Relaxed point defects in Lu2Mo3O12 (C2/c)

Each is one defect in a periodic cell, named by the atoms that it adds and removes. Nearby atoms may have rearranged, and its site needn't be the most stable one. Unless it was free, the lattice is the bulk crystal's, which may come from another functional.

Mo in place of one O atom (Lu12Mo19O71, charge -2), loosely relaxed in r2SCAN:
102
Lattice="0 -11.1734 0 -3.7275 0 10.5544 -11.1304 -5.5867 -0.0601" pbc="T T T"
O -1.13 -0.592 0.278
O -8.044 -14.197 0.539
Mo -2.803 -12.445 0.505
O -4.258 -8.785 0.511
O -4.759 -6.083 0.603
Mo -10.247 -12.456 0.725
O -8.647 -11.583 0.681
O -0.604 -3.203 0.688
O -4.447 -11.657 0.76
Mo -6.514 -6.786 0.754
Lu -10.254 -6.912 0.931
O -8.174 -6.019 0.936
Lu -6.508 -12.53 0.964
O -1.382 -8.92 0.955
Lu -2.727 -7.081 0.954
O -8.838 -8.932 1.233
O -5.042 -3.339 1.168
O -0.681 -6.003 1.3
O -2.637 -1.972 2.1
O -10.901 -16.241 2.199
O -10.134 -13.334 2.247
O -6.383 -7.798 2.178
O -2.92 -5.003 2.2
O -6.935 -10.8 2.424
Mo -4.645 -4.418 2.619
Mo -8.472 -9.923 2.678
Mo -1.075 -9.543 2.675
O -6.244 -5.263 2.653
O -2.395 -10.639 2.981
O -2.365 -7.751 2.984
O -6.648 -13.265 3.066
Mo -12.235 -10.484 3.079
O -10.327 -7.559 3.072
O -10.169 -10.596 3.165
O -4.316 -3.275 3.971
O -8.003 -8.895 4.094
O -11.453 -14.553 4.193
Lu -6.426 -6.928 4.244
O -4.84 -11.565 4.31
O -12.471 -8.859 4.27
O -4.371 -5.938 4.253
Lu -2.78 -1.359 4.255
O -8.561 -6.069 4.448
Lu -10.23 -12.623 4.452
Mo -6.499 -12.339 4.553
Mo -2.495 -6.536 4.59
O -8.689 -14.301 4.719
O -8.235 -11.618 4.685
O -4.892 -8.601 4.676
Mo -10.231 -6.855 4.68
O -11.907 -6.16 4.833
Mo -12.272 -10.191 5.629
O -6.677 -5.019 5.555
O -13.128 -13.391 5.662
O -2.991 -10.557 5.654
Mo -4.676 -9.894 5.806
O -10.004 -8.156 5.819
O -6.203 -2.326 5.801
Mo -8.382 -4.39 5.86
O -10.543 -10.897 5.995
O -6.351 -10.67 6.019
O -10.036 -5.187 6.138
Lu -4.7 -4.1 6.11
Lu -12.09 -15.367 6.185
Lu -8.467 -9.808 6.179
O -2.836 -5.226 6.194
O -3.29 -2.273 6.199
O -6.966 -7.899 6.336
O -10.52 -13.543 6.551
O -4.555 -9.144 7.401
O -8.18 -3.651 7.449
O -12.498 -8.994 7.474
O -12.431 -6.128 7.496
O -5.202 -5.975 7.457
O -8.744 -11.49 7.74
Mo -13.706 -7.279 7.77
Mo -10.216 -12.46 7.945
Mo -6.524 -7.037 7.862
O -3.914 -0.582 8.214
O -8.417 -8.998 8.329
O -7.933 -6.083 8.263
O -4.608 -3.398 8.3
O -12.184 -14.76 8.369
O -11.698 -11.622 8.357
O -6.011 -7.932 9.334
O -9.769 -13.453 9.383
Lu -4.578 -9.879 9.534
Lu -12.12 -9.678 9.51
O -13.468 -7.876 9.541
O -6.697 -10.773 9.573
Lu -8.305 -4.259 9.65
O -14.217 -10.781 9.672
Mo -8.332 -9.94 9.825
O -10.374 -5.108 9.76
Mo -4.597 -4.241 9.85
O -6.772 -2.586 9.923
O -14.288 -13.547 9.969
O -10.563 -7.932 10.044
O -6.136 -5.179 10.014
Mo -12.023 -4.32 9.952
O -10.037 -10.596 10.072
O -13.694 -16.18 10.154

Mo in place of one O atom (Lu12Mo19O71, charge +3, atomic moments summing to 0.9 μB), loosely relaxed in r2SCAN:
102
Lattice="0 -11.1734 0 -3.7275 0 10.5544 -11.1304 -5.5867 -0.0601" pbc="T T T"
O -4.865 -6.012 0.378
O -1.126 -0.555 0.428
O -8.336 -13.962 0.464
Mo -2.829 -12.393 0.559
O -4.343 -8.712 0.582
Mo -6.536 -6.722 0.639
O -0.512 -3.228 0.617
Mo -10.543 -12.79 0.702
O -4.489 -11.565 0.828
Lu -2.921 -6.952 0.93
Lu -10.204 -6.934 0.909
O -0.887 -6.081 0.911
O -8.113 -5.845 0.883
Lu -6.438 -12.556 0.967
O -5.128 -3.228 1.021
O -8.842 -8.775 1.087
O -0.919 -8.739 1.094
O -7.54 -10.957 2.003
O -6.4 -7.621 2.13
O -2.799 -2.077 2.111
O -9.966 -13.141 2.317
O -10.587 -5.197 2.336
O -3.267 -5.117 2.26
Mo -11.95 -15.33 2.596
Mo -8.59 -9.695 2.635
Mo -4.637 -4.088 2.581
O -2.261 -10.693 2.819
O -5.995 -5.123 2.908
O -2.705 -7.692 3.03
O -6.493 -13.228 3.115
O -10.16 -7.734 3.058
O -10.007 -10.537 3.158
O -11.558 -14.474 4.122
O -7.805 -8.934 4.069
O -4.189 -3.277 4.127
Lu -6.427 -6.965 4.304
Lu -2.766 -1.395 4.281
Lu -10.142 -12.535 4.358
O -12.199 -11.592 4.439
O -4.826 -11.608 4.356
O -8.509 -6.071 4.386
O -4.931 -8.72 4.596
Mo -10.134 -6.884 4.617
Mo -2.689 -6.853 4.595
O -8.653 -14.324 4.705
Mo -6.451 -12.435 4.702
O -12.374 -8.811 4.653
O -11.827 -6.165 4.706
O -8.147 -11.687 4.817
O -4.339 -6.094 4.777
O -2.959 -10.665 5.634
O -6.68 -5.092 5.712
Mo -4.64 -9.942 5.787
O -9.874 -8.141 5.788
O -2.434 -8.041 5.822
Mo -8.373 -4.382 5.886
O -6.126 -2.459 5.909
Mo -12.142 -9.902 5.958
Lu -12.077 -15.446 6.128
O -10.425 -10.785 6.143
O -6.275 -10.771 6.09
O -10.012 -5.198 6.108
Lu -8.287 -9.789 6.195
Lu -4.652 -4.247 6.233
O -2.579 -5.13 6.267
O -10.611 -13.455 6.417
O -6.929 -7.943 6.359
O -3.226 -2.324 6.361
O -4.62 -9.141 7.364
O -12.094 -8.907 7.431
O -8.309 -3.542 7.442
O -12.515 -6.003 7.548
O -5.075 -6.116 7.572
Mo -10.216 -12.277 7.679
O -8.599 -11.662 7.709
Mo -13.872 -7.063 7.825
Mo -6.476 -7.091 7.896
O -12.45 -14.64 8.157
O -4.152 -11.668 8.179
O -11.896 -11.473 8.224
O -7.833 -6.047 8.227
O -8.405 -9.085 8.363
O -4.192 -3.868 8.481
O -10.368 -13.189 9.287
Mo -12.599 -12.982 9.306
O -6.07 -7.941 9.447
O -13.467 -7.827 9.424
O -14.391 -13.655 9.529
Lu -4.648 -9.88 9.481
Lu -8.258 -4.218 9.54
Lu -12.007 -9.539 9.578
O -10.425 -4.907 9.568
O -6.704 -10.721 9.698
Mo -12.097 -15.478 9.833
Mo -8.353 -9.911 9.921
O -10.568 -7.87 9.925
O -6.867 -2.389 9.882
O -13.718 -16.256 10.042
O -10.083 -10.59 10.032
O -6.211 -4.965 10.044
Mo -4.455 -4.538 10.099
O -13.711 -11.074 10.173

Mo in place of one O atom (Lu12Mo19O71, charge +1, atomic moments summing to 0.9 μB), loosely relaxed in r2SCAN:
102
Lattice="0 -11.1734 0 -3.7275 0 10.5544 -11.1304 -5.5867 -0.0601" pbc="T T T"
O -1.133 -0.613 0.245
Mo -2.798 -12.469 0.513
O -4.287 -8.791 0.549
O -4.809 -6.095 0.516
O -8.084 -14.212 0.558
O -8.688 -11.591 0.699
Mo -6.545 -6.797 0.704
O -0.59 -3.235 0.668
Mo -10.278 -12.5 0.752
O -4.447 -11.691 0.789
O -1.385 -8.924 0.943
Lu -2.783 -7.101 0.852
Lu -10.26 -6.92 0.915
O -8.186 -6.003 0.925
Lu -6.53 -12.548 1.01
O -5.044 -3.293 1.178
O -8.837 -8.92 1.254
O -0.738 -6.054 1.259
O -10.868 -5.125 2.146
O -2.61 -2.025 2.104
O -6.417 -7.709 2.199
O -3.04 -5.062 2.167
O -10.199 -13.41 2.25
O -7.034 -10.809 2.49
Mo -1.05 -9.636 2.611
Mo -4.647 -4.296 2.616
Mo -8.518 -9.895 2.714
O -6.171 -5.182 2.737
O -2.398 -10.7 2.885
O -2.47 -7.784 2.935
Mo -1.113 -4.899 2.99
O -6.622 -13.223 3.144
O -10.131 -10.704 3.117
O -10.349 -7.558 3.079
O -4.291 -3.196 3.981
O -8.096 -8.901 4.116
O -11.497 -14.683 4.155
Lu -2.807 -1.309 4.227
O -12.44 -8.925 4.304
Lu -6.363 -6.876 4.282
Mo -2.421 -6.453 4.261
O -4.839 -11.555 4.413
O -4.322 -5.805 4.416
Lu -10.367 -12.715 4.485
O -8.55 -6.14 4.506
O -8.727 -14.371 4.719
Mo -6.539 -12.342 4.666
O -4.892 -8.567 4.655
Mo -10.23 -6.885 4.694
O -8.289 -11.694 4.841
O -11.904 -6.196 4.842
O -12.592 -12.948 5.386
O -2.949 -10.447 5.608
O -6.672 -5.022 5.599
Mo -4.67 -9.866 5.774
O -10.156 -8.267 5.802
O -10.687 -10.824 5.873
Mo -12.126 -9.735 5.931
Mo -8.391 -4.415 5.892
O -6.172 -2.361 5.855
O -6.372 -10.64 6.018
O -2.527 -5.051 6.114
Lu -4.646 -4.174 6.077
Lu -12.039 -15.39 6.2
Lu -8.441 -9.826 6.243
O -10.047 -5.248 6.162
O -3.085 -2.344 6.24
O -6.967 -7.912 6.344
O -10.482 -13.612 6.586
O -4.556 -9.114 7.369
O -5.092 -6 7.422
O -12.543 -6.079 7.537
O -8.211 -3.621 7.452
O -12.153 -8.984 7.567
O -8.856 -11.536 7.703
Mo -13.868 -7.159 7.829
Mo -6.468 -7.01 7.823
Mo -10.232 -12.58 8.025
O -4.091 -11.683 8.109
O -7.88 -6.054 8.194
O -4.555 -3.365 8.25
O -12.174 -14.703 8.365
O -11.675 -11.661 8.386
O -8.497 -9.075 8.377
O -6.042 -7.942 9.3
O -9.747 -13.515 9.478
Lu -4.622 -9.848 9.521
O -13.51 -7.904 9.475
O -14.218 -10.783 9.64
O -6.727 -10.784 9.595
Lu -8.312 -4.274 9.611
Lu -12.091 -9.782 9.674
O -10.41 -5.118 9.724
Mo -4.586 -4.236 9.799
Mo -8.36 -9.974 9.89
Mo -12.044 -4.31 9.936
O -6.764 -2.606 9.93
O -14.299 -13.546 9.965
O -6.118 -5.187 9.956
O -13.711 -16.215 10.063
O -10.604 -7.992 10.053
O -10.065 -10.647 10.178

Mo in place of one O atom (Lu12Mo19O71, charge +5, atomic moments summing to 2.8 μB), loosely relaxed in r2SCAN:
102
Lattice="0 -11.1734 0 -3.7275 0 10.5544 -11.1304 -5.5867 -0.0601" pbc="T T T"
O -1.127 -11.63 0.405
O -8.616 -11.583 0.546
O -0.524 -3.226 0.502
O -8.017 -14.212 0.564
Mo -2.791 -12.374 0.645
O -4.21 -8.576 0.581
Mo -10.21 -12.49 0.7
Mo -6.452 -6.783 0.675
Lu -10.176 -6.926 0.781
O -4.728 -5.917 0.752
Lu -2.67 -6.898 0.946
O -8.121 -6.051 0.882
Lu -6.489 -12.498 0.96
O -8.754 -8.896 1.135
O -0.595 -5.949 1.095
O -4.34 -11.707 1.177
O -1.349 -8.837 1.19
O -5.036 -3.209 1.17
O -10.121 -13.455 2.177
O -6.383 -7.678 2.186
O -2.878 -4.909 2.196
O -2.36 -2.186 2.193
O -10.643 -5.28 2.302
O -6.995 -10.77 2.445
Mo -1.124 -3.774 2.393
Mo -4.649 -4.312 2.491
Mo -11.977 -15.376 2.599
Mo -8.463 -9.851 2.618
O -10.653 -8.003 2.804
O -6.145 -5.148 2.848
O -9.978 -10.769 2.944
O -2.256 -10.77 2.971
O -6.65 -13.203 3.094
O -2.415 -7.214 3.36
O -4.289 -3.329 3.945
O -8.103 -8.826 4.063
O -11.611 -14.558 4.17
Lu -10.097 -12.784 4.289
O -12.59 -8.943 4.325
Lu -6.697 -6.906 4.26
O -8.879 -6.298 4.299
Lu -2.86 -1.371 4.272
O -4.836 -11.561 4.354
Mo -10.346 -7.231 4.436
Mo -6.526 -12.342 4.601
O -8.696 -14.371 4.695
O -4.607 -8.507 4.701
O -4.699 -6.025 4.728
O -8.234 -11.633 4.824
O -11.797 -6.292 4.817
Mo -3.177 -7.056 4.895
O -11.061 -11.1 5.487
O -2.959 -10.692 5.691
O -10.232 -8.538 5.655
O -6.935 -5.13 5.733
Mo -12.247 -9.892 5.846
Mo -4.597 -9.945 5.826
O -6.196 -2.386 5.791
O -2.633 -5.351 5.851
O -6.296 -10.626 5.999
O -2.355 -8.025 6.072
Mo -8.477 -4.234 6.089
Lu -4.831 -4.154 6.064
Lu -8.31 -9.734 6.224
Lu -12.015 -15.442 6.279
O -3.143 -2.452 6.261
O -10.58 -13.57 6.44
O -6.889 -7.887 6.353
O -9.965 -5.13 6.394
O -4.51 -9.255 7.413
O -12.136 -9.162 7.435
O -8.992 -11.429 7.494
O -12.547 -6.128 7.514
O -5.118 -5.926 7.53
O -8.176 -3.3 7.557
Mo -10.217 -12.599 7.929
Mo -6.505 -6.955 7.878
Mo -2.779 -1.573 7.859
O -4.116 -11.707 8.205
O -4.674 -3.351 8.193
O -11.628 -11.669 8.322
O -8.38 -8.914 8.327
O -7.893 -5.975 8.265
O -12.019 -14.736 8.401
O -5.995 -7.873 9.341
O -14.145 -10.786 9.414
O -13.46 -7.975 9.367
O -9.688 -13.403 9.46
Lu -11.999 -9.803 9.62
Lu -4.589 -9.788 9.626
Mo -4.537 -4.325 9.64
Lu -8.289 -4.147 9.617
O -6.804 -10.719 9.718
O -10.3 -5.114 9.802
O -14.286 -13.568 9.949
Mo -8.309 -9.728 9.884
O -10.426 -7.984 10.003
O -6.128 -5.125 9.969
Mo -11.968 -4.325 9.98
O -6.78 -2.428 10.022
O -13.668 -16.2 10.073
O -9.888 -10.589 10.17

Mo in place of one O atom (Lu12Mo19O71, charge +7, atomic moments summing to 0.9 μB), loosely relaxed in r2SCAN:
102
Lattice="0 -11.1734 0 -3.7275 0 10.5544 -11.1304 -5.5867 -0.0601" pbc="T T T"
O -1.048 -0.479 0.399
O -7.995 -14.211 0.557
Mo -10.148 -12.599 0.635
O -8.625 -11.566 0.584
O -4.231 -8.509 0.555
Mo -2.706 -12.381 0.721
Mo -6.4 -6.797 0.733
O -0.391 -3.376 0.672
Lu -10.134 -6.931 0.835
Lu -6.447 -12.487 0.933
Lu -2.591 -6.986 0.884
O -8.066 -6.094 0.93
O -0.537 -6.081 0.913
O -4.294 -11.749 1.198
O -1.303 -8.864 1.154
O -4.559 -5.896 1.184
O -4.958 -3.243 1.224
O -8.74 -8.919 1.257
O -10.083 -13.413 2.194
O -2.191 -2.201 2.227
O -6.328 -7.61 2.271
O -10.624 -5.242 2.31
O -7.012 -10.747 2.42
O -2.408 -4.769 2.379
Mo -4.806 -4.406 2.528
Mo -0.948 -3.835 2.517
Mo -12.014 -15.411 2.579
Mo -8.519 -9.92 2.695
O -2.305 -10.826 2.858
O -10.383 -10.492 2.922
O -10.705 -7.856 2.882
O -6.411 -4.891 2.861
O -6.658 -13.21 3.045
O -2.486 -7.237 3.286
O -4.251 -3.386 3.923
O -8.112 -8.82 4.03
O -11.696 -14.544 4.129
O -8.84 -6.196 4.13
Lu -10.245 -12.757 4.301
O -4.904 -11.59 4.328
Lu -6.751 -6.879 4.314
Lu -2.878 -1.394 4.262
O -12.481 -8.886 4.385
Mo -6.616 -12.318 4.525
O -8.382 -11.509 4.523
Mo -10.351 -7.013 4.483
O -4.731 -5.914 4.491
O -8.738 -14.27 4.673
O -4.719 -8.451 4.703
Mo -3.29 -7.091 4.798
O -11.896 -6.153 4.787
O -11.14 -11.02 5.524
O -3.053 -10.69 5.65
O -10.12 -8.263 5.696
O -6.978 -5.071 5.717
O -6.293 -2.342 5.741
Mo -4.699 -9.971 5.771
O -2.759 -5.366 5.846
O -6.424 -10.616 5.89
Mo -12.405 -9.909 5.905
O -2.408 -7.988 5.991
Mo -8.526 -4.191 6.018
Lu -4.872 -4.12 6.042
Lu -12.081 -15.459 6.246
Lu -8.413 -9.699 6.212
O -9.985 -5.184 6.218
O -3.116 -2.542 6.27
O -10.665 -13.597 6.413
O -6.98 -7.872 6.357
O -9.003 -11.508 7.377
O -4.609 -9.338 7.372
O -5.155 -5.957 7.424
O -12.132 -9.196 7.477
O -12.564 -6.189 7.478
O -8.298 -3.299 7.529
Mo -13.894 -7.228 7.826
Mo -10.189 -12.671 7.917
Mo -6.525 -6.962 7.875
O -4.091 -11.766 8.215
O -8.401 -8.986 8.343
O -7.883 -5.968 8.332
O -4.664 -3.386 8.251
O -11.835 -14.882 8.425
O -11.562 -11.723 8.379
O -14.115 -10.83 9.309
O -5.968 -7.895 9.315
O -13.457 -8.021 9.425
O -9.612 -13.409 9.483
Lu -4.524 -9.843 9.596
Lu -8.192 -4.071 9.598
Lu -11.961 -9.827 9.659
Mo -4.462 -4.364 9.686
O -6.753 -10.718 9.776
O -14.185 -13.693 9.878
Mo -8.27 -9.752 9.912
O -10.113 -5.132 10.019
O -6.078 -5.135 9.981
Mo -11.867 -4.388 10.034
O -10.437 -8.003 10.091
O -13.558 -5.085 10.07
O -6.673 -2.441 10.096
O -9.85 -10.606 10.192

Mo in place of one O atom (Lu12Mo19O71, charge -1, atomic moments summing to 0.9 μB), loosely relaxed in r2SCAN:
102
Lattice="0 -11.1734 0 -3.7275 0 10.5544 -11.1304 -5.5867 -0.0601" pbc="T T T"
O -1.133 -0.591 0.28
O -8.044 -14.196 0.542
Mo -2.806 -12.441 0.51
O -4.266 -8.777 0.519
O -4.763 -6.064 0.627
Mo -10.253 -12.455 0.74
O -8.656 -11.58 0.677
Mo -6.517 -6.786 0.735
O -0.599 -3.202 0.7
O -4.456 -11.658 0.759
Lu -6.519 -12.522 0.947
Lu -10.258 -6.908 0.925
O -8.17 -6.017 0.937
O -1.374 -8.916 0.96
Lu -2.73 -7.081 0.951
O -8.814 -8.92 1.238
O -5.024 -3.342 1.173
O -0.692 -6.001 1.293
O -2.648 -1.97 2.104
O -10.14 -13.352 2.249
O -6.385 -7.768 2.181
O -10.893 -5.078 2.204
O -2.927 -5.005 2.229
O -6.962 -10.8 2.426
Mo -4.648 -4.403 2.608
Mo -8.469 -9.898 2.68
Mo -1.064 -9.552 2.671
O -6.237 -5.219 2.696
O -2.393 -10.637 2.973
O -2.371 -7.743 2.989
O -6.641 -13.25 3.06
O -10.137 -10.625 3.14
Mo -12.215 -10.447 3.064
O -10.323 -7.568 3.07
O -4.345 -3.284 3.962
O -8.007 -8.885 4.083
O -11.459 -14.561 4.196
O -4.368 -5.948 4.245
O -4.844 -11.561 4.308
O -12.488 -8.862 4.267
Lu -6.409 -6.924 4.259
Lu -2.777 -1.344 4.257
Lu -10.222 -12.653 4.461
O -8.553 -6.079 4.452
Mo -6.501 -12.335 4.553
Mo -2.493 -6.544 4.573
O -8.683 -14.311 4.709
O -8.236 -11.619 4.703
O -4.891 -8.602 4.679
Mo -10.225 -6.861 4.677
O -11.901 -6.168 4.83
Mo -12.262 -10.188 5.638
O -6.672 -5.023 5.559
O -13.111 -13.369 5.656
O -2.989 -10.551 5.65
Mo -4.675 -9.893 5.81
O -10.009 -8.173 5.805
O -6.207 -2.323 5.795
Mo -8.38 -4.399 5.855
O -10.553 -10.909 5.977
O -6.351 -10.669 6.023
O -10.032 -5.198 6.135
Lu -4.707 -4.098 6.133
Lu -12.085 -15.378 6.189
Lu -8.457 -9.81 6.199
O -2.84 -5.218 6.157
O -3.301 -2.269 6.195
O -6.969 -7.905 6.34
O -10.511 -13.558 6.55
O -4.552 -9.139 7.401
O -12.503 -9.013 7.447
O -8.176 -3.656 7.441
O -12.443 -6.136 7.49
O -5.199 -5.976 7.462
O -8.757 -11.497 7.733
Mo -13.726 -7.275 7.768
Mo -6.519 -7.041 7.865
Mo -10.215 -12.481 7.951
O -3.925 -0.576 8.213
O -11.696 -11.637 8.348
O -8.421 -9.009 8.338
O -7.929 -6.091 8.27
O -4.609 -3.389 8.306
O -12.178 -14.76 8.371
O -6.011 -7.935 9.338
O -9.761 -13.464 9.393
Lu -4.584 -9.875 9.535
Lu -12.122 -9.689 9.485
O -13.461 -7.88 9.531
O -6.701 -10.77 9.584
Lu -8.298 -4.264 9.629
O -14.219 -10.771 9.67
Mo -8.337 -9.941 9.84
O -10.37 -5.111 9.763
Mo -4.597 -4.237 9.857
O -6.772 -2.583 9.931
O -14.286 -13.524 9.972
O -10.556 -7.936 10.033
O -6.137 -5.174 10.021
Mo -12.021 -4.319 9.955
O -10.047 -10.598 10.076
O -13.694 -16.174 10.154

Mo in place of one Lu atom (Lu11Mo19O72, charge +3), loosely relaxed in r2SCAN:
102
Lattice="0 -11.1734 0 -3.7275 0 10.5544 -11.1304 -5.5867 -0.0601" pbc="T T T"
O -1.079 -0.483 0.39
O -7.97 -14.256 0.492
O -4.839 -6.043 0.489
Mo -2.759 -12.395 0.566
O -8.569 -11.599 0.635
O -4.275 -8.686 0.625
Mo -6.534 -6.795 0.613
O -0.54 -3.102 0.57
Mo -10.233 -12.332 0.737
O -8.144 -5.951 0.832
O -4.413 -11.607 0.864
Lu -2.803 -6.954 0.933
Lu -10.194 -6.899 0.888
Lu -6.461 -12.543 0.959
O -0.701 -5.979 1.049
O -8.774 -8.905 1.141
O -1.293 -8.788 1.088
O -4.963 -3.303 1.153
O -6.47 -7.669 2.143
O -2.643 -2.013 2.137
O -10.681 -5.037 2.232
O -10.144 -13.131 2.504
O -3.194 -5.313 2.492
Mo -12.045 -15.203 2.584
O -7.017 -10.908 2.596
Mo -8.421 -9.835 2.637
Mo -4.612 -4.255 2.631
O -6.052 -5.183 2.949
O -9.883 -10.767 3.01
O -2.278 -10.64 2.953
O -10.322 -7.581 3.03
O -6.601 -13.402 3.066
O -2.71 -7.798 3.088
O -11.52 -14.328 4.149
O -8.049 -8.886 4.102
O -4.214 -3.311 4.105
Mo -10.241 -12.554 4.346
O -12.046 -11.736 4.276
O -4.893 -11.704 4.325
Lu -6.556 -6.983 4.282
Lu -2.767 -1.367 4.274
O -8.598 -6.046 4.398
Mo -6.532 -12.473 4.543
O -12.358 -8.705 4.547
O -8.871 -14.39 4.573
O -5.039 -8.767 4.607
Mo -2.772 -6.858 4.58
Mo -10.235 -6.845 4.623
O -8.477 -12.008 4.696
O -4.453 -6.22 4.786
O -11.897 -6.068 4.759
O -10.354 -10.754 5.527
O -3.103 -10.636 5.661
Mo -12.057 -9.956 5.697
O -6.777 -5.017 5.711
Mo -4.811 -9.993 5.791
O -9.994 -8.103 5.815
O -2.458 -7.988 5.832
Mo -8.483 -4.346 5.841
O -6.219 -2.447 5.786
O -6.532 -10.774 5.881
O -2.569 -5.156 5.894
Lu -12.146 -15.394 6.139
O -10.624 -13.293 6.096
O -10.082 -5.191 6.139
Lu -4.678 -4.208 6.186
Lu -8.45 -9.727 6.285
O -7.002 -7.892 6.379
O -3.197 -2.33 6.373
O -11.975 -9.293 7.321
O -4.76 -9.183 7.361
O -8.554 -3.4 7.364
O -12.597 -5.955 7.523
O -5.072 -6.034 7.509
O -8.869 -11.638 7.553
Mo -10.153 -12.738 7.903
Mo -6.485 -6.992 7.867
Mo -2.819 -1.43 7.899
O -11.854 -14.546 8.223
O -4.229 -11.635 8.216
O -7.832 -5.927 8.185
O -11.487 -11.727 8.32
O -4.616 -3.518 8.35
O -8.463 -9.128 8.424
O -13.439 -7.899 9.341
O -6.054 -7.868 9.384
O -9.637 -13.46 9.477
Lu -12.018 -9.777 9.583
Lu -4.635 -9.785 9.57
O -10.369 -5.128 9.608
Lu -8.287 -4.191 9.589
O -14.092 -10.799 9.716
O -6.69 -10.711 9.689
Mo -11.956 -4.262 9.805
O -13.636 -16.139 9.915
O -10.562 -7.986 9.946
Mo -4.567 -4.307 9.927
O -6.768 -2.448 9.926
Mo -8.329 -9.916 10.009
O -14.174 -13.543 10.103
O -6.216 -5.068 10.117
O -10.027 -10.595 10.234

Mo in place of one Lu atom (Lu11Mo19O72, charge +2, atomic moments summing to 0.9 μB), loosely relaxed in r2SCAN:
102
Lattice="0 -11.1734 0 -3.7275 0 10.5544 -11.1304 -5.5867 -0.0601" pbc="T T T"
O -1.085 -0.483 0.388
O -7.982 -14.289 0.521
O -4.854 -6.057 0.454
Mo -2.767 -12.386 0.558
O -4.293 -8.693 0.583
Mo -6.54 -6.812 0.609
O -0.552 -3.11 0.573
Mo -10.253 -12.384 0.711
O -8.578 -11.641 0.659
O -4.415 -11.598 0.85
Lu -2.812 -6.956 0.904
Lu -10.214 -6.905 0.891
O -8.152 -5.982 0.851
Lu -6.462 -12.562 0.954
O -1.342 -8.804 1.044
O -0.73 -5.987 0.975
O -8.797 -8.958 1.174
O -4.972 -3.289 1.152
O -6.442 -7.667 2.144
O -10.66 -4.986 2.22
O -2.642 -1.953 2.155
O -10.261 -13.239 2.365
O -3.217 -5.283 2.432
O -6.935 -10.868 2.511
Mo -11.985 -15.106 2.572
Mo -8.412 -9.928 2.63
Mo -4.622 -4.235 2.636
O -6.066 -5.168 2.93
O -9.859 -10.922 3.028
O -2.176 -10.559 3.039
O -10.363 -7.558 3.029
O -6.591 -13.361 3.083
O -2.684 -7.778 3.064
O -8.057 -8.927 4.058
O -4.203 -3.296 4.112
O -11.465 -14.261 4.191
O -12.134 -11.694 4.29
Lu -6.54 -6.973 4.272
Lu -2.757 -1.341 4.3
Mo -10.24 -12.566 4.351
O -4.872 -11.671 4.368
O -8.595 -6.019 4.362
O -8.867 -14.26 4.583
Mo -6.527 -12.456 4.583
O -12.378 -8.727 4.569
O -5.02 -8.744 4.605
Mo -2.762 -6.857 4.575
Mo -10.217 -6.837 4.625
O -4.445 -6.174 4.746
O -8.338 -11.86 4.786
O -11.876 -6.087 4.83
O -10.379 -10.81 5.524
O -3.062 -10.632 5.683
Mo -12.087 -9.989 5.711
O -6.777 -5.006 5.67
Mo -4.767 -9.964 5.8
O -9.944 -8.112 5.787
O -2.486 -8.005 5.824
Mo -8.458 -4.286 5.82
O -6.212 -2.456 5.812
O -6.449 -10.755 5.974
O -2.601 -5.157 5.97
O -10.041 -5.14 6.128
Lu -12.127 -15.36 6.158
O -10.645 -13.336 6.219
Lu -8.437 -9.803 6.235
Lu -4.687 -4.2 6.191
O -7.011 -7.908 6.345
O -3.175 -2.323 6.398
O -11.941 -9.303 7.326
O -4.701 -9.15 7.37
O -8.433 -3.425 7.368
O -5.109 -6.046 7.474
O -12.572 -5.943 7.548
O -8.898 -11.607 7.608
Mo -6.512 -7.014 7.842
Mo -10.205 -12.7 7.919
Mo -2.799 -1.414 7.914
O -4.223 -11.632 8.212
O -7.86 -5.956 8.175
O -11.934 -14.556 8.262
O -11.561 -11.714 8.351
O -8.461 -9.128 8.385
O -4.629 -3.556 8.361
O -13.441 -7.902 9.351
O -6.071 -7.88 9.36
O -9.681 -13.507 9.46
Lu -12.03 -9.8 9.582
Lu -4.635 -9.784 9.559
O -10.397 -5.147 9.602
Lu -8.302 -4.206 9.582
O -14.082 -10.794 9.703
O -6.692 -10.721 9.667
Mo -11.981 -4.282 9.824
O -13.654 -16.185 9.94
Mo -4.572 -4.337 9.945
O -6.785 -2.457 9.938
O -14.186 -13.574 10.043
Mo -8.337 -9.924 9.963
O -10.585 -8.012 9.952
O -6.246 -5.07 10.099
O -10.028 -10.617 10.201
